Relaxed crystal structures

LaIrGeO (P4/nmm), relaxed in r2SCAN:
{"group": "P4/nmm", "origin": 2, "cell": {"a": 4.121, "c": 8.703}, "sites": [["La", "2c", 0.25, 0.25, 0.3625], ["Ir", "2a", 0.75, 0.25, 0], ["Ge", "2c", 0.25, 0.25, 0.8471], ["O", "2b", 0.75, 0.25, 0.5]]}

Pu2Ir3Ge (R-3m), relaxed in r2SCAN:
{"group": "R-3m", "cell": {"a": 5.571, "c": 12.02}, "sites": [["Pu", "6c", 0, 0, 0.3774], ["Ir", "9d", 0.5, 0, 0.5], ["Ge", "3a", 0, 0, 0]]}

GdIrGe2 (Immm), relaxed in r2SCAN:
{"group": "Immm", "cell": {"a": 4.301, "b": 8.872, "c": 16.082}, "sites": [["Gd", "4g", 0, 0.2395, 0], ["Gd", "4i", 0, 0, 0.2062], ["Ir", "8l", 0, 0.2481, 0.3542], ["Ge", "4i", 0, 0, 0.4223], ["Ge", "4j", 0.5, 0, 0.077], ["Ge", "8l", 0, 0.3459, 0.2001]]}
